Relaxed structures from a DFT study of these cases:
- (dimethylamino)trimethylsilane adsorbed on chlorinated monoclinic HfO2(-111), with 2.3 terminal Cl and 6.9 bridging Cl per nm²
- the reaction Cl* + SiMe3(NMe2) → NMe2* + SiMe3Cl (SiMe3(NMe2) = (dimethylamino)trimethylsilane) on chlorinated monoclinic HfO2(-111), with 2.3 terminal Cl and 6.9 bridging Cl per nm²

They can include metastable forms and reference structures, such as a clean host or a free molecule. Learned potentials proposed many of the starting structures, and made any amorphous part.

A slab (C2Cl23H6Hf36NO60), relaxed in r2SCAN+rVV10 with the first 42 atoms held:
128
Lattice="11.8704 0 0 -4.9449 11.0328 0 0 0 32.5" pbc="T T F"
Cl 4.512 2.11 6
Cl -1.092 5.788 6.001
Cl 5.172 9.465 6
Cl -0.351 2.509 6.469
Cl 5.913 6.187 6.468
Cl 0.31 9.863 6.469
Cl 7.944 3.608 6.684
Cl 2.34 7.286 6.684
Cl -3.265 10.963 6.684
Cl 7.888 0.628 6.99
Cl 2.283 4.305 6.99
Cl -3.322 7.982 6.99
O 10.39 0.469 8.192
Hf 9.594 2.335 8.177
O 4.785 4.146 8.191
Hf 3.989 6.012 8.177
O -0.821 7.824 8.192
Hf -1.616 9.69 8.177
Hf 3.752 2.41 8.281
Hf -1.853 6.087 8.281
Hf 4.412 9.765 8.281
O 4.139 0.48 8.472
O -1.466 4.158 8.473
O 4.799 7.835 8.473
Hf 6.124 0.074 8.667
Hf 0.519 3.752 8.666
Hf 6.784 7.429 8.666
O 1.78 2.051 8.759
O 8.045 5.728 8.76
O 2.44 9.406 8.759
Hf 0.452 0.42 8.874
Hf 6.717 4.098 8.874
Hf 1.112 7.775 8.874
O 5.896 2.092 9.122
O 0.29 5.77 9.122
O 6.556 9.447 9.122
O -0.585 2.196 9.509
O 5.68 5.873 9.509
O 0.076 9.551 9.509
O 8.383 2.891 9.671
O 2.778 6.569 9.671
O -2.828 10.246 9.671
O 3.763 2.919 10.387
O -1.849 6.603 10.391
O 4.42 10.275 10.388
O 1.021 3.864 10.75
O 6.624 0.195 10.75
O 7.282 7.543 10.75
O 0.228 0.285 10.985
O 6.497 3.969 10.984
O 0.89 7.646 10.986
Hf 5.441 2.032 11.282
Hf -0.179 5.714 11.3
Hf 6.102 9.382 11.28
O 4.191 0.41 11.449
O -1.416 4.08 11.438
O 4.849 7.767 11.453
Hf -0.273 2.316 11.621
Hf 5.998 5.997 11.62
Hf 0.385 9.67 11.62
Hf 8.529 3.481 11.665
Hf 2.922 7.155 11.659
Hf -2.682 10.828 11.664
O 9.671 1.694 11.834
O 4.067 5.368 11.824
O -1.535 9.049 11.838
Hf 8.432 0.064 11.978
Hf 2.824 3.738 11.973
Hf -2.749 7.399 12.013
O 1.75 1.815 12.292
O 8.018 5.498 12.304
O 2.409 9.179 12.293
O 7.244 1.922 12.516
O 1.635 5.59 12.512
O -3.969 9.256 12.516
O 4.496 2.831 12.885
O -1.117 6.49 12.892
O 5.155 10.198 12.883
O -0.131 2.911 13.645
O 6.138 6.584 13.639
O 0.517 10.246 13.648
O 3.223 7.267 13.745
O 8.861 3.617 13.765
O -2.372 10.942 13.754
O 7.964 0.011 14.139
O 2.373 3.668 14.126
O -3.255 7.353 14.196
Hf 1.534 1.682 14.404
Hf 7.821 5.369 14.417
Hf 2.194 9.037 14.403
O 0.198 0.057 14.502
O 6.472 3.745 14.498
Hf 2.117 5.693 14.55
Hf 7.725 2.036 14.566
O 0.863 7.404 14.569
Hf -3.497 9.38 14.553
O 9.704 1.633 14.81
O 4.098 5.297 14.792
O -1.53 8.978 14.855
Hf 4.489 3.366 14.98
Hf 5.144 10.734 14.984
O 3.437 1.623 15.138
Hf -1.364 3.458 15.143
Hf 4.893 7.125 15.114
O 4.107 8.991 15.104
Hf -0.713 10.794 15.142
O -2.168 5.332 15.243
Hf -1.07 7.065 15.199
Cl 0.453 5.017 16.245
Cl 5.967 1.498 16.252
Cl 6.613 8.828 16.255
Cl 0.268 2.092 16.608
Cl 6.498 5.809 16.604
Cl 1.029 9.589 16.597
Cl 8.582 3.232 16.834
Cl 3.014 6.927 16.821
H -3.245 7.277 16.848
Cl -2.608 10.57 16.865
N -1.174 7.278 17.217
Cl 3.755 3.662 17.281
Cl 4.416 11.005 17.286
C -2.542 7.214 17.68
H 0.765 7.229 18.032
H -2.757 6.268 18.198
C -0.274 7.237 18.347
H -2.786 8.046 18.354
H -0.454 6.338 18.956
H -0.421 8.109 18.997

A slab (C5Cl24H15Hf36NO60Si), relaxed in r2SCAN+rVV10 with the first 42 atoms held:
142
Lattice="11.8704 0 0 -4.9449 11.0328 0 0 0 32.5" pbc="T T F"
Cl 4.511 2.11 6
Cl -1.092 5.788 6.001
Cl 5.171 9.465 6
Cl -0.351 2.509 6.469
Cl 5.913 6.187 6.468
Cl 0.31 9.863 6.469
Cl 7.944 3.608 6.684
Cl 2.34 7.286 6.684
Cl -3.265 10.963 6.684
Cl 7.888 0.628 6.99
Cl 2.283 4.305 6.99
Cl -3.322 7.982 6.99
O 10.39 0.469 8.192
Hf 9.594 2.335 8.177
O 4.785 4.146 8.191
Hf 3.989 6.012 8.177
O -0.821 7.824 8.192
Hf -1.616 9.69 8.177
Hf 3.752 2.41 8.281
Hf -1.853 6.087 8.281
Hf 4.413 9.765 8.281
O 4.139 0.48 8.472
O -1.466 4.158 8.473
O 4.799 7.835 8.473
Hf 6.124 0.074 8.667
Hf 0.519 3.752 8.666
Hf 6.784 7.429 8.666
O 1.78 2.051 8.759
O 8.045 5.729 8.76
O 2.44 9.406 8.759
Hf 0.452 0.42 8.874
Hf 6.717 4.098 8.874
Hf 1.112 7.775 8.874
O 5.896 2.092 9.122
O 0.29 5.77 9.121
O 6.556 9.447 9.121
O -0.585 2.196 9.509
O 5.681 5.873 9.509
O 0.076 9.551 9.509
O 8.383 2.891 9.671
O 2.777 6.569 9.671
O -2.828 10.246 9.671
O 3.76 2.922 10.387
O -1.845 6.599 10.389
O 4.42 10.276 10.388
O 6.624 0.19 10.747
O 1.019 3.868 10.747
O 7.284 7.546 10.748
O 0.229 0.289 10.986
O 6.495 3.967 10.985
O 0.89 7.644 10.985
Hf 5.438 2.032 11.282
Hf -0.166 5.71 11.284
Hf 6.099 9.388 11.284
O -1.413 4.087 11.45
O 4.192 0.409 11.451
O 4.852 7.765 11.45
Hf -0.273 2.315 11.622
Hf 5.992 5.993 11.622
Hf 0.387 9.671 11.622
Hf 8.528 3.477 11.667
Hf 2.923 7.156 11.666
Hf -2.683 10.831 11.668
O 9.673 1.691 11.828
O 4.067 5.369 11.828
O -1.538 9.046 11.829
Hf 8.43 0.062 11.98
Hf 2.824 3.739 11.981
Hf -2.782 7.417 11.981
O 1.754 1.819 12.295
O 8.02 5.497 12.296
O 2.414 9.176 12.295
O 7.239 1.908 12.514
O 1.633 5.587 12.516
O -3.972 9.263 12.518
O 4.495 2.842 12.881
O -1.108 6.52 12.885
O 5.157 10.197 12.885
O -0.123 2.906 13.641
O 6.144 6.584 13.641
O 0.537 10.26 13.645
O 8.845 3.585 13.748
O 3.24 7.267 13.749
O -2.366 10.94 13.752
O 7.976 0.001 14.147
O 2.369 3.679 14.145
O -3.234 7.355 14.145
Hf 1.547 1.678 14.412
Hf 7.813 5.354 14.412
Hf 2.207 9.035 14.412
O 0.208 0.057 14.51
O 6.471 3.736 14.501
O 0.868 7.416 14.505
Hf 7.732 2.023 14.57
Hf 2.126 5.701 14.57
Hf -3.478 9.376 14.574
O 9.717 1.623 14.811
O 4.111 5.301 14.801
O -1.494 8.977 14.813
Hf 4.5 3.37 14.988
Hf -1.104 7.044 14.99
Hf 5.161 10.725 14.992
O 3.461 1.63 15.116
Hf -1.352 3.444 15.136
O -2.141 5.305 15.114
Hf 4.911 7.122 15.133
O 4.122 8.986 15.12
Hf -0.695 10.799 15.138
Cl 5.985 1.459 16.261
Cl 0.384 5.155 16.267
Cl 6.645 8.822 16.267
Cl 0.313 2.174 16.602
Cl 6.575 5.846 16.605
Cl 0.967 9.514 16.612
Cl 8.571 3.258 16.794
Cl 2.987 6.931 16.806
Cl -2.622 10.619 16.815
Cl 3.806 3.674 17.284
Cl -1.857 7.338 17.281
Cl 4.455 11.025 17.295
H -1 4.32 18.544
H 1.916 2.391 19.041
H 1.291 7.28 19.207
H 10.336 2.944 19.513
C -1.104 3.948 19.564
H 3.385 6.057 19.584
H -0.243 6.52 19.629
N 1.451 5.308 19.919
C 0.804 6.607 19.923
C 1.52 2.378 20.057
H -1.831 4.591 20.065
H 0.878 1.498 20.158
H 3.329 4.431 20.258
C 2.851 5.41 20.29
Si 0.545 3.923 20.454
H 2.36 2.244 20.742
H 0.845 7.101 20.908
H 2.993 5.835 21.298
C 0.217 3.953 22.301
H -0.364 3.08 22.612
H -0.347 4.842 22.593
H 1.149 3.946 22.872
